Relaxed point defects in Pr2S2Se (I-42d)

Each is one defect in a periodic cell, named by the atoms that it adds and removes. Nearby atoms may have rearranged, and its site needn't be the most stable one. Unless it was free, the lattice is the bulk crystal's, which may come from another functional.

One S vacancy (Pr32S31Se16, charge +2), loosely relaxed in r2SCAN+rVV10:
79
Lattice="-8.7537 -8.7537 0 8.7537 -8.7537 0 4.3768 -4.3768 13.0856" pbc="T T T"
S -0.702 -14.596 0.416
S 0.676 -11.644 0.387
S 0.683 -2.894 0.419
S -0.711 -5.855 0.456
Pr -2.128 -11.897 1.027
Pr 2.06 -5.61 1.044
Pr 2.057 -14.405 1.051
Pr -2.067 -3.126 1.083
Se -5.063 -11.611 1.744
Se -3.72 -5.881 1.734
Se 5.044 -5.877 1.744
Se 3.706 -11.598 1.757
Pr -4.394 -8.736 2.13
Pr 4.354 -8.742 2.166
S 1.573 -16.859 2.739
S -1.614 -9.412 2.714
S 1.574 -8.079 2.744
S 7.141 -9.401 2.76
Pr 0.965 -10.926 3.043
Pr -1.011 -6.598 3.238
Pr -1.022 -15.326 3.256
Pr 0.998 -2.171 3.257
S 1.554 -13.729 3.789
S -1.551 -12.469 3.807
S 7.157 -12.512 3.834
S 1.573 -4.983 3.813
Pr 4.338 -13.102 4.403
Pr 4.383 -4.391 4.355
Se -5.062 -10.256 4.795
Se 5.08 -7.27 4.789
Se -3.659 -7.223 4.815
Se 3.363 -10.267 4.918
Pr -2.218 -10.08 5.438
Pr 2.057 -16.221 5.483
Pr 6.699 -10.018 5.501
Pr 2.169 -7.339 5.471
S -0.688 -16.028 6.119
S 9.437 -10.226 6.116
S -0.492 -7.896 6.059
S -2.886 -12.444 6.933
S 2.909 -13.801 6.985
S 5.89 -12.449 6.985
S 2.933 -5.048 6.974
Pr 5.605 -15.212 7.621
Pr -5.635 -11.058 7.615
Pr 5.649 -6.446 7.593
Pr 3.334 -11.103 7.741
Se 2.817 -8.142 8.249
Se 2.878 -16.832 8.269
Se -2.846 -9.429 8.278
Se 5.892 -9.42 8.291
Pr 0.006 -17.499 8.697
Pr -0.014 -8.697 8.851
S 0.671 -11.475 9.135
S 8.121 -14.689 9.248
S -0.63 -14.689 9.274
S 9.406 -11.541 9.285
Pr 2.192 -14.175 9.826
Pr -2.174 -12.097 9.793
Pr 6.606 -12.1 9.85
Pr 2.212 -5.38 9.832
S 3.759 -20.316 10.342
S 5.018 -14.725 10.343
S 5.014 -5.968 10.326
S 3.785 -11.575 10.452
Pr 4.383 -17.525 10.914
Pr 4.384 -8.742 10.951
Se 1.516 -16.855 11.319
Se 7.249 -9.418 11.341
Se -1.51 -9.416 11.368
Se 1.525 -8.084 11.375
Pr -1.257 -15.197 12.019
Pr 7.522 -15.182 12.031
Pr 1.239 -11.083 12.014
Pr 10.007 -11.082 12.04
S -1.479 -12.433 12.638
S 1.465 -13.835 12.652
S 10.235 -13.83 12.671
S 7.279 -12.434 12.685

One S vacancy (Pr32S31Se16, charge -2), relaxed in r2SCAN+rVV10:
79
Lattice="-8.7537 -8.7537 0 8.7537 -8.7537 0 4.3768 -4.3768 13.0856" pbc="T T T"
S -0.677 -14.617 0.433
S 0.689 -11.654 0.382
S -0.681 -5.868 0.434
S 0.697 -2.88 0.424
Pr -2.06 -11.903 1.046
Pr 2.099 -14.423 1.052
Pr 2.069 -5.608 1.059
Pr -2.043 -3.138 1.069
Se -5.047 -11.605 1.747
Se 3.734 -11.608 1.73
Se 5.043 -5.89 1.723
Se -3.693 -5.896 1.758
Pr -4.354 -8.772 2.217
Pr 4.361 -8.751 2.177
S 7.156 -9.385 2.743
S 1.586 -8.091 2.738
S 1.592 -16.869 2.761
S -1.6 -9.417 2.768
Pr 0.993 -10.969 3.079
Pr -0.986 -15.321 3.271
Pr -0.998 -6.607 3.303
Pr 1.019 -2.174 3.306
S 1.59 -13.747 3.792
S -1.559 -12.519 3.81
S 7.178 -12.505 3.806
S 1.575 -4.969 3.795
Pr -4.37 -13.111 4.403
Pr 4.361 -13.088 4.4
Se -4.987 -10.221 4.845
Se 5.101 -7.259 4.807
Se -3.685 -7.187 4.819
Se 3.461 -10.229 4.85
Pr 2.168 -7.363 5.448
Pr 2.09 -16.239 5.505
Pr 6.646 -10.028 5.481
Pr -1.892 -10.154 5.572
S 9.411 -10.214 6.118
S -0.564 -7.547 6.089
S -0.657 -15.981 6.15
S 5.865 -12.426 6.944
S 2.929 -13.849 7.002
S -3.008 -12.45 6.958
S 2.854 -5.048 6.972
S 0.239 -11.046 7.326
Pr 5.677 -15.193 7.595
Pr -5.643 -11.053 7.612
Pr 3.093 -11.088 7.603
Pr 5.687 -6.43 7.617
Se 2.852 -16.853 8.3
Se -2.908 -9.374 8.274
Se 5.87 -9.41 8.283
Se 2.819 -8.114 8.259
Pr -0.006 -17.467 8.685
Pr -0.032 -8.699 8.798
S -0.565 -14.575 9.282
S 8.127 -14.646 9.257
S 9.363 -11.535 9.288
Pr -2.004 -12.028 9.669
Pr 6.544 -12.085 9.813
Pr 2.229 -5.395 9.794
Pr 2.245 -14.243 9.892
S 3.792 -20.331 10.339
S 5.059 -14.716 10.348
S 3.568 -11.54 10.326
S 5.031 -5.991 10.326
Pr 4.382 -17.537 10.946
Pr 4.353 -8.764 10.936
Se 1.505 -16.876 11.35
Se -1.486 -9.443 11.344
Se 7.232 -9.385 11.344
Se 1.517 -8.11 11.368
Pr 7.526 -15.186 12.004
Pr -1.248 -15.146 12.019
Pr 10.017 -11.087 12.021
Pr 1.215 -11.085 12.095
S 1.494 -13.852 12.685
S 10.246 -13.84 12.653
S -1.476 -12.426 12.679
S 7.276 -12.428 12.656

One S vacancy (Pr32S31Se16, charge +1, atomic moments summing to 0.4 μB), loosely relaxed in r2SCAN+rVV10:
79
Lattice="-8.7537 -8.7537 0 8.7537 -8.7537 0 4.3768 -4.3768 13.0856" pbc="T T T"
S -0.707 -14.616 0.411
S 0.681 -11.656 0.381
S -0.719 -5.855 0.444
S 0.685 -2.895 0.416
Pr -2.081 -11.894 1.031
Pr 2.041 -14.399 1.069
Pr 2.043 -5.622 1.063
Pr -2.064 -3.128 1.084
Se -5.056 -11.617 1.73
Se -3.727 -5.886 1.726
Se 5.029 -5.892 1.737
Se 3.709 -11.602 1.752
Pr -4.381 -8.752 2.146
Pr 4.349 -8.756 2.181
S 1.585 -16.871 2.741
S -1.616 -9.391 2.695
S 7.149 -9.395 2.754
S 1.572 -8.088 2.756
Pr 0.965 -10.951 3.117
Pr -1.018 -15.323 3.256
Pr -1.017 -6.596 3.252
Pr 1.008 -2.181 3.267
S 1.564 -13.751 3.809
S -1.586 -12.499 3.779
S 7.158 -12.51 3.83
S 1.581 -4.984 3.821
Pr -4.352 -13.103 4.362
Pr 4.344 -13.098 4.39
Se -5.032 -10.246 4.798
Se 5.067 -7.254 4.794
Se -3.681 -7.212 4.806
Se 3.456 -10.259 4.903
Pr -2.088 -10.077 5.428
Pr 2.056 -16.238 5.483
Pr 6.68 -10.014 5.489
Pr 2.129 -7.369 5.476
S -0.695 -16.032 6.119
S 9.438 -10.228 6.11
S -0.579 -7.68 6.106
S 2.912 -13.813 6.974
S -2.868 -12.451 6.955
S 5.885 -12.444 6.981
S 2.93 -5.059 6.978
Pr 5.622 -15.212 7.606
Pr -5.612 -11.055 7.588
Pr 5.65 -6.436 7.594
Pr 3.285 -11.102 7.71
Se 2.814 -8.145 8.247
Se 2.884 -16.836 8.271
Se -2.838 -9.435 8.275
Se 5.891 -9.419 8.292
Pr 0.014 -17.507 8.691
Pr -0.016 -8.694 8.838
S 0.662 -11.483 9.154
S -0.628 -14.702 9.275
S 8.123 -14.689 9.27
S 9.407 -11.544 9.275
Pr 2.193 -14.175 9.816
Pr -2.175 -12.109 9.8
Pr 6.596 -12.11 9.842
Pr 2.206 -5.388 9.826
S 3.756 -20.318 10.331
S 5.017 -14.732 10.334
S 5.005 -5.983 10.325
S 3.775 -11.577 10.428
Pr 4.371 -17.523 10.92
Pr 4.371 -8.751 10.949
Se 1.506 -16.857 11.321
Se 7.238 -9.417 11.347
Se -1.517 -9.415 11.373
Se 1.517 -8.085 11.376
Pr -1.253 -15.187 12.018
Pr 7.511 -15.176 12.041
Pr 1.238 -11.081 12.011
Pr 10.001 -11.083 12.033
S 1.467 -13.833 12.636
S 10.232 -13.831 12.672
S -1.476 -12.425 12.651
S 7.271 -12.431 12.682

One S vacancy (Pr32S31Se16, charge -1, atomic moments summing to 0.4 μB), relaxed in r2SCAN+rVV10:
79
Lattice="-8.7537 -8.7537 0 8.7537 -8.7537 0 4.3768 -4.3768 13.0856" pbc="T T T"
S -0.679 -14.626 0.431
S 0.692 -11.66 0.384
S -0.687 -5.874 0.433
S 0.688 -2.883 0.422
Pr -2.065 -11.89 1.05
Pr 2.058 -5.602 1.047
Pr 2.092 -14.417 1.055
Pr -2.05 -3.138 1.071
Se -5.061 -11.613 1.732
Se 3.73 -11.608 1.733
Se 5.038 -5.89 1.727
Se -3.698 -5.892 1.756
Pr -4.356 -8.772 2.201
Pr 4.355 -8.749 2.162
S 1.586 -8.077 2.736
S 1.589 -16.875 2.766
S -1.614 -9.421 2.754
S 7.145 -9.396 2.75
Pr 0.965 -10.954 3.112
Pr -0.984 -15.334 3.259
Pr -1.009 -6.622 3.276
Pr 1.026 -2.174 3.295
S 1.589 -13.756 3.801
S -1.561 -12.541 3.795
S 7.176 -12.51 3.816
S 1.597 -4.98 3.801
Pr -4.352 -13.082 4.376
Pr 4.353 -13.097 4.394
Se -4.981 -10.23 4.834
Se -3.696 -7.182 4.818
Se 5.074 -7.232 4.796
Se 3.482 -10.224 4.851
Pr 2.074 -16.238 5.507
Pr 6.673 -10.012 5.49
Pr 2.126 -7.367 5.468
Pr -1.826 -10.172 5.557
S -0.692 -16.017 6.142
S 9.429 -10.22 6.115
S -0.584 -7.531 6.098
S 5.866 -12.427 6.946
S 2.925 -13.85 7.002
S -3 -12.454 6.958
S 2.85 -5.041 6.964
S 0.289 -11.029 7.359
Pr 5.666 -15.196 7.6
Pr 3.13 -11.098 7.612
Pr -5.618 -11.048 7.608
Pr 5.663 -6.428 7.612
Se 2.857 -16.848 8.3
Se -2.887 -9.375 8.273
Se 5.879 -9.421 8.288
Se 2.833 -8.1 8.255
Pr 0.003 -17.465 8.693
Pr -0.025 -8.684 8.816
S -0.574 -14.59 9.273
S 8.124 -14.638 9.262
S 9.379 -11.523 9.29
Pr -2.017 -12.044 9.684
Pr 6.547 -12.085 9.824
Pr 2.222 -5.391 9.808
Pr 2.242 -14.238 9.902
S 3.794 -20.341 10.332
S 3.561 -11.545 10.332
S 5.028 -5.982 10.327
S 5.057 -14.71 10.354
Pr 4.392 -17.542 10.934
Pr 4.357 -8.766 10.929
Se -1.478 -9.448 11.345
Se 7.236 -9.384 11.337
Se 1.517 -16.877 11.353
Se 1.521 -8.108 11.367
Pr 7.523 -15.186 12.012
Pr -1.256 -15.14 12.015
Pr 10.024 -11.081 12.023
Pr 1.207 -11.083 12.091
S 1.481 -13.847 12.687
S 10.243 -13.838 12.66
S -1.485 -12.422 12.683
S 7.282 -12.425 12.653

One Se vacancy (Pr32S32Se15, charge +2), loosely relaxed in r2SCAN+rVV10:
79
Lattice="-8.7537 -8.7537 0 8.7537 -8.7537 0 4.3768 -4.3768 13.0856" pbc="T T T"
S -0.742 -14.593 0.43
S 0.726 -11.646 0.431
S 0.753 -2.981 0.412
S -1.064 -5.836 0.644
Pr 1.922 -14.417 1.033
Pr -2.036 -11.869 1.034
Pr 1.989 -5.7 1.029
Pr -1.966 -2.982 1.027
Se 3.862 -11.935 1.708
Se 4.97 -5.919 1.743
Se -5.031 -11.623 1.754
Pr -4.351 -8.843 2.113
Pr 4.364 -8.801 2.142
S 1.586 -16.894 2.712
S -1.56 -9.388 2.745
S 7.179 -9.371 2.74
S 1.59 -8.143 2.742
Pr -1.055 -15.323 3.306
Pr 1.011 -10.972 3.283
Pr 1.034 -2.197 3.311
Pr -0.916 -6.558 3.405
S 1.591 -13.777 3.788
S -1.582 -12.495 3.791
S 7.128 -12.506 3.763
S 1.598 -5.029 3.797
Pr 4.378 -4.378 4.386
Pr 4.355 -13.015 4.496
Se -3.726 -7.069 4.459
Se -5.004 -10.227 4.809
Se 3.69 -10.207 4.798
Se 5.054 -7.246 4.8
Pr 2.071 -16.235 5.443
Pr -2.021 -10.045 5.49
Pr 6.714 -9.986 5.49
Pr 2.094 -7.518 5.505
S -0.676 -16.027 6.118
S 0.717 -10.239 6.138
S 9.46 -10.237 6.11
S -0.71 -7.298 6.158
S 2.905 -13.821 6.954
S -2.884 -12.435 6.965
S 5.86 -12.422 6.968
S 2.91 -5.08 6.953
Pr 5.598 -15.204 7.55
Pr -5.624 -11.078 7.592
Pr 3.141 -11.059 7.629
Pr 5.633 -6.437 7.603
Se 2.87 -16.832 8.248
Se -2.87 -9.408 8.263
Se 5.891 -9.411 8.286
Se 2.868 -8.084 8.303
Pr 0.004 -17.504 8.688
Pr -0.013 -8.733 8.7
S -0.631 -14.701 9.283
S 8.107 -14.711 9.29
S 0.646 -11.555 9.27
S 9.377 -11.542 9.279
Pr 2.2 -14.154 9.8
Pr -2.214 -12.107 9.775
Pr 6.56 -12.12 9.813
Pr 2.183 -5.376 9.797
S 3.736 -20.288 10.347
S 5.027 -14.72 10.304
S 3.736 -11.527 10.397
S 5.022 -5.935 10.364
Pr 4.374 -17.492 10.895
Pr 4.378 -8.733 10.904
Se 1.508 -16.831 11.329
Se -1.522 -9.454 11.343
Se 7.235 -9.433 11.359
Se 1.518 -8.086 11.357
Pr 1.189 -11.058 11.949
Pr -1.227 -15.209 12.012
Pr 7.535 -15.239 12.036
Pr 9.958 -11.054 12.026
S 1.497 -13.811 12.663
S 10.215 -13.798 12.651
S 7.24 -12.481 12.672
S -1.371 -12.372 12.755

One Se vacancy (Pr32S32Se15, charge -2), relaxed in r2SCAN+rVV10:
79
Lattice="-8.7537 -8.7537 0 8.7537 -8.7537 0 4.3768 -4.3768 13.0856" pbc="T T T"
S -0.809 -14.554 0.419
S 0.789 -2.952 0.409
S 0.865 -11.695 0.548
S -0.853 -5.822 0.547
Pr 1.922 -14.56 0.998
Pr -2.001 -11.837 1.027
Pr 1.993 -5.672 1.035
Pr -1.943 -2.954 1.021
Se 4.406 -13.222 1.375
Se -4.99 -11.618 1.76
Se 4.973 -5.898 1.758
Pr -4.386 -8.811 2.137
Pr 4.364 -8.716 2.136
S 1.569 -16.917 2.747
S -1.573 -9.367 2.733
S 1.566 -8.139 2.736
S 7.18 -9.343 2.751
Pr -1.044 -15.292 3.308
Pr 0.925 -10.931 3.342
Pr -0.943 -6.58 3.348
Pr 1.035 -2.218 3.318
S 1.572 -13.776 3.759
S -1.63 -12.484 3.794
S 7.174 -12.472 3.768
S 1.62 -5.018 3.799
Pr -4.378 -13.124 4.397
Pr 4.364 -13.113 4.381
Se 3.686 -10.304 4.64
Se -3.705 -7.169 4.597
Se -5.031 -10.234 4.839
Se 5.029 -7.253 4.828
Pr 2.078 -16.25 5.471
Pr -2.047 -9.986 5.466
Pr 6.674 -10.013 5.476
Pr 2.045 -7.52 5.475
S -0.686 -16.021 6.111
S 9.426 -10.252 6.103
S 0.707 -10.235 6.177
S -0.735 -7.289 6.162
S 2.893 -13.831 6.953
S -2.892 -12.43 6.97
S 5.854 -12.427 6.96
S 2.886 -5.075 6.965
Pr 5.565 -15.208 7.541
Pr -5.614 -11.076 7.614
Pr 3.159 -11.058 7.581
Pr 5.602 -6.428 7.607
Se 2.846 -16.848 8.261
Se -2.881 -9.389 8.263
Se 5.896 -9.407 8.265
Se 2.875 -8.089 8.26
Pr -0.006 -17.499 8.696
Pr 0.001 -8.753 8.729
S -0.621 -14.707 9.276
S 9.387 -11.542 9.272
S 8.105 -14.751 9.389
S 0.687 -11.51 9.382
Pr 2.201 -14.073 9.849
Pr -2.151 -12.135 9.808
Pr 2.174 -5.378 9.831
Pr 6.577 -12.218 9.858
S 5.004 -14.757 10.337
S 3.782 -11.54 10.346
S 3.755 -20.3 10.355
S 5.015 -5.977 10.353
Pr 4.39 -17.49 10.9
Pr 4.362 -8.782 10.9
Se 1.523 -16.827 11.334
Se -1.553 -9.478 11.302
Se 7.234 -9.438 11.341
Se 1.563 -8.049 11.313
Pr -1.189 -15.222 12.042
Pr 9.943 -11.045 12.041
Pr 7.643 -15.321 12.235
Pr 1.115 -10.954 12.227
S 1.49 -13.79 12.655
S 10.223 -13.787 12.674
S -1.461 -12.473 12.677
S 7.263 -12.479 12.663

One Se vacancy (Pr32S32Se15, charge +1, atomic moments summing to 0.4 μB), relaxed in r2SCAN+rVV10:
79
Lattice="-8.7537 -8.7537 0 8.7537 -8.7537 0 4.3768 -4.3768 13.0856" pbc="T T T"
S -0.716 -14.601 0.424
S 0.72 -11.652 0.43
S 0.747 -2.95 0.411
S -0.93 -5.828 0.568
Pr 2.004 -14.418 1.039
Pr -2.05 -11.858 1.045
Pr 1.999 -5.678 1.042
Pr -1.977 -3.002 1.025
Se 3.83 -11.851 1.708
Se -5.025 -11.608 1.75
Se 4.988 -5.911 1.739
Pr -4.371 -8.765 2.11
Pr 4.366 -8.793 2.147
S 1.586 -16.883 2.723
S -1.573 -9.374 2.739
S 7.18 -9.378 2.743
S 1.592 -8.143 2.747
Pr -1.03 -15.315 3.277
Pr 1.012 -10.969 3.272
Pr 1.047 -2.193 3.288
Pr -0.937 -6.564 3.357
S 7.12 -12.525 3.748
S 1.604 -13.776 3.79
S -1.576 -12.493 3.791
S 1.598 -5.02 3.799
Pr -4.37 -13.121 4.376
Pr 4.36 -13.056 4.449
Se -3.712 -7.128 4.591
Se -5.02 -10.232 4.805
Se 3.691 -10.232 4.796
Se 5.049 -7.243 4.794
Pr 2.065 -16.248 5.463
Pr -2.044 -10.025 5.479
Pr 6.698 -9.996 5.489
Pr 2.081 -7.514 5.502
S -0.686 -16.035 6.11
S 9.446 -10.252 6.104
S 0.702 -10.246 6.131
S -0.704 -7.295 6.142
S 2.898 -13.82 6.959
S -2.893 -12.431 6.958
S 5.853 -12.425 6.965
S 2.904 -5.077 6.955
Pr 5.605 -15.201 7.557
Pr -5.62 -11.071 7.589
Pr 3.133 -11.061 7.621
Pr 5.63 -6.433 7.596
Se 2.87 -16.833 8.261
Se -2.864 -9.408 8.271
Se 5.889 -9.413 8.286
Se 2.864 -8.087 8.297
Pr 0.005 -17.509 8.691
Pr -0.002 -8.751 8.708
S -0.63 -14.714 9.279
S 8.114 -14.72 9.289
S 0.645 -11.545 9.306
S 9.381 -11.548 9.278
Pr 2.192 -14.141 9.82
Pr -2.19 -12.119 9.803
Pr 6.561 -12.126 9.816
Pr 2.186 -5.386 9.805
S 3.741 -20.297 10.338
S 5.018 -14.725 10.313
S 5.011 -5.963 10.346
S 3.737 -11.537 10.382
Pr 4.374 -17.503 10.907
Pr 4.359 -8.755 10.914
Se 1.513 -16.836 11.337
Se -1.518 -9.43 11.349
Se 7.229 -9.431 11.356
Se 1.508 -8.086 11.365
Pr -1.23 -15.197 12.025
Pr 7.52 -15.214 12.033
Pr 1.17 -11.056 12.043
Pr 9.977 -11.055 12.023
S 1.495 -13.809 12.665
S 10.222 -13.799 12.658
S 7.251 -12.463 12.677
S -1.462 -12.428 12.671

One Pr vacancy (Pr31S32Se16, charge -3), relaxed in r2SCAN+rVV10:
79
Lattice="-8.7537 -8.7537 0 8.7537 -8.7537 0 4.3768 -4.3768 13.0856" pbc="T T T"
S -0.69 -14.611 0.389
S 0.702 -11.633 0.442
S -0.701 -5.876 0.443
S 0.693 -2.9 0.39
Pr 2.044 -14.396 1.043
Pr -2.054 -11.857 1.041
Pr 2.055 -5.652 1.044
Pr -2.044 -3.115 1.043
Se -5.042 -11.612 1.72
Se 3.723 -11.611 1.732
Se -3.724 -5.895 1.731
Se 5.041 -5.892 1.722
Pr -4.393 -8.76 2.162
Pr 4.399 -8.751 2.164
S 1.6 -16.864 2.763
S -1.588 -9.38 2.75
S 7.158 -9.399 2.761
S 1.592 -8.13 2.753
Pr -1.036 -15.317 3.244
Pr 1.041 -2.19 3.244
Pr 1.031 -10.95 3.286
Pr -1.027 -6.56 3.283
S 1.603 -13.755 3.786
S -1.582 -12.496 3.798
S 7.158 -12.506 3.786
S 1.591 -5.009 3.8
Pr -4.374 -13.123 4.402
Pr 4.38 -13.125 4.389
Se -5.018 -10.271 4.812
Se 3.737 -10.262 4.806
Se -3.732 -7.239 4.803
Se 5.024 -7.229 4.809
Pr -2.059 -10.019 5.502
Pr 2.065 -7.486 5.502
Pr 1.993 -16.298 5.587
Pr 6.768 -9.96 5.587
S -0.712 -15.967 5.966
S 9.467 -10.304 5.969
S 0.706 -10.239 6.109
S -0.704 -7.273 6.108
S 2.885 -13.801 6.959
S 5.872 -12.46 6.962
S -2.911 -12.436 6.959
S 2.916 -5.072 6.959
Pr 5.565 -15.218 7.627
Pr -5.76 -11.021 7.624
Pr 3.196 -11.043 7.626
Pr 5.766 -6.487 7.625
Se 2.87 -16.828 8.322
Se -2.842 -9.417 8.278
Se 5.89 -9.431 8.324
Se 2.848 -8.089 8.279
Pr 0.004 -8.754 8.706
S 8.103 -14.765 9.284
S -0.664 -14.558 9.273
S 9.424 -11.702 9.272
S 0.659 -11.497 9.282
Pr 2.122 -14.219 9.766
Pr -2.178 -12.106 9.798
Pr 6.64 -12.044 9.764
Pr 2.185 -5.405 9.8
S 3.748 -20.297 10.331
S 5.009 -5.972 10.332
S 5.01 -14.698 10.363
S 3.748 -11.57 10.362
Pr 4.347 -17.492 10.908
Pr 4.405 -8.772 10.91
Se 1.525 -16.833 11.38
Se -1.524 -9.405 11.352
Se 7.225 -9.434 11.381
Se 1.523 -8.107 11.355
Pr -1.205 -15.235 11.936
Pr 9.961 -11.033 11.939
Pr 7.495 -15.178 12.02
Pr 1.26 -11.087 12.02
S 1.49 -13.82 12.666
S 10.238 -13.816 12.664
S -1.475 -12.446 12.663
S 7.273 -12.443 12.668

One interstitial S atom (Pr32S33Se16, charge -2), loosely relaxed in r2SCAN+rVV10:
81
Lattice="-8.7537 -8.7537 0 8.7537 -8.7537 0 4.3768 -4.3768 13.0856" pbc="T T T"
S -0.747 -13.842 0.334
S 0.671 -11.139 0.43
S -0.712 -5.882 0.453
S 0.683 -2.935 0.454
S -0.352 -16.629 0.61
Pr 1.832 -14.787 0.931
Pr -2.068 -11.613 1.037
Pr 2.07 -5.68 1.045
Pr -2.092 -3.165 1.083
Se -5.046 -11.625 1.743
Se -3.792 -5.914 1.726
Se 5.028 -5.935 1.746
Se 3.704 -11.633 1.767
Pr -4.352 -8.772 2.21
Pr 4.358 -8.796 2.209
S -1.579 -9.309 2.8
S 1.587 -8.128 2.788
S 1.724 -17.036 2.892
S 7.065 -9.534 2.886
Pr -1.036 -15.435 3.081
Pr 1.033 -10.978 3.234
Pr -1.01 -6.552 3.293
Pr 1.012 -2.254 3.307
S 1.559 -13.863 3.681
S 7.143 -12.566 3.845
S -1.569 -12.471 3.761
S 1.628 -5.031 3.808
Pr 4.319 -13.157 4.336
Pr -4.305 -13.141 4.358
Se -4.997 -10.319 4.845
Se 3.704 -10.296 4.839
Se 5.025 -7.257 4.826
Se -3.732 -7.242 4.827
Pr 2.006 -16.248 5.528
Pr -2.035 -10.028 5.496
Pr 2.063 -7.507 5.507
Pr 6.691 -10.057 5.565
S -0.732 -16.079 6.125
S 0.699 -10.23 6.147
S -0.685 -7.252 6.134
S 9.451 -10.299 6.169
S 2.857 -13.8 6.936
S -2.86 -12.453 6.977
S 5.846 -12.427 7.014
S 2.906 -5.073 6.987
Pr 5.64 -15.16 7.579
Pr -5.603 -11.079 7.61
Pr 3.133 -11.066 7.62
Pr 5.625 -6.441 7.608
Se 2.862 -16.832 8.281
Se -2.844 -9.389 8.261
Se 5.878 -9.406 8.331
Se 2.858 -8.089 8.302
Pr -0.004 -8.747 8.715
Pr 8.77 -8.79 8.755
S -0.66 -14.724 9.274
S 8.112 -14.72 9.311
S 0.636 -11.532 9.285
S 9.48 -11.538 9.434
Pr 2.147 -14.134 9.797
Pr -2.163 -12.121 9.806
Pr 2.166 -5.402 9.831
Pr 6.613 -12.094 9.887
S 3.86 -20.243 10.304
S 4.998 -14.636 10.279
S 3.739 -11.542 10.357
S 4.99 -5.969 10.359
Pr 4.357 -17.33 10.901
Pr 4.346 -8.758 10.947
Se 1.442 -16.803 11.334
Se -1.578 -9.417 11.38
Se 7.183 -9.409 11.352
Se 1.49 -8.11 11.351
Pr -1.26 -15.251 12.027
Pr 1.237 -11.036 12.037
Pr 7.471 -15.181 12.092
Pr 10.474 -11.177 12.242
S 1.528 -13.748 12.613
S -1.366 -12.514 12.586
S 10.127 -13.953 12.678
S 7.269 -12.429 12.689

One interstitial S atom (Pr32S33Se16, charge -1, atomic moments summing to 0.6 μB), loosely relaxed in r2SCAN+rVV10:
81
Lattice="-8.7537 -8.7537 0 8.7537 -8.7537 0 4.3768 -4.3768 13.0856" pbc="T T T"
S -0.722 -14.016 0.282
S 0.678 -11.345 0.43
S -0.7 -5.874 0.45
S 0.68 -2.906 0.451
S -0.471 -16.358 0.621
Pr 1.924 -14.661 0.991
Pr -2.075 -11.706 1.035
Pr 2.073 -5.665 1.053
Pr -2.082 -3.162 1.078
Se -3.767 -5.908 1.735
Se -5.051 -11.628 1.751
Se 3.708 -11.631 1.765
Se 5.054 -5.912 1.753
Pr -4.353 -8.777 2.199
Pr 4.377 -8.785 2.196
S -1.575 -9.349 2.775
S 1.595 -8.131 2.768
S 1.697 -17.005 2.859
S 7.123 -9.5 2.854
Pr -1.043 -15.372 3.235
Pr 1.03 -10.966 3.245
Pr -1.011 -6.567 3.288
Pr 1.02 -2.244 3.315
S 1.562 -13.836 3.724
S 7.153 -12.558 3.837
S -1.58 -12.48 3.779
S 1.616 -5.037 3.811
Pr -4.338 -13.137 4.378
Pr 4.342 -13.15 4.352
Se -5.005 -10.303 4.845
Se 3.714 -10.287 4.83
Se 5.037 -7.254 4.826
Se -3.718 -7.245 4.818
Pr 2.043 -16.262 5.519
Pr -2.032 -10.027 5.498
Pr 2.062 -7.515 5.502
Pr 6.698 -10.053 5.55
S -0.71 -16.064 6.129
S 0.706 -10.239 6.144
S -0.686 -7.268 6.132
S 9.456 -10.281 6.165
S 2.874 -13.814 6.941
S -2.873 -12.448 6.983
S 5.85 -12.431 7
S 2.905 -5.08 6.981
Pr 5.644 -15.169 7.584
Pr -5.608 -11.085 7.616
Pr 3.135 -11.074 7.616
Pr 5.625 -6.441 7.617
Se 2.863 -16.838 8.28
Se -2.847 -9.399 8.267
Se 5.883 -9.412 8.322
Se 2.863 -8.094 8.3
Pr -0.001 -8.756 8.719
Pr 8.761 -8.775 8.741
S -0.656 -14.717 9.283
S 8.116 -14.725 9.305
S 0.633 -11.543 9.293
S 9.439 -11.547 9.379
Pr 2.159 -14.136 9.797
Pr -2.182 -12.112 9.818
Pr 2.173 -5.413 9.826
Pr 6.593 -12.1 9.864
S 3.805 -20.255 10.334
S 5.008 -14.646 10.299
S 3.738 -11.544 10.358
S 4.994 -5.964 10.366
Pr 4.372 -17.365 10.87
Pr 4.36 -8.759 10.948
Se 1.459 -16.809 11.324
Se -1.559 -9.426 11.373
Se 7.21 -9.419 11.358
Se 1.499 -8.118 11.353
Pr -1.255 -15.235 12.033
Pr 1.242 -11.057 12.043
Pr 7.484 -15.197 12.074
Pr 10.251 -11.133 12.145
S 1.511 -13.784 12.638
S -1.404 -12.492 12.624
S 10.141 -13.931 12.66
S 7.283 -12.433 12.686
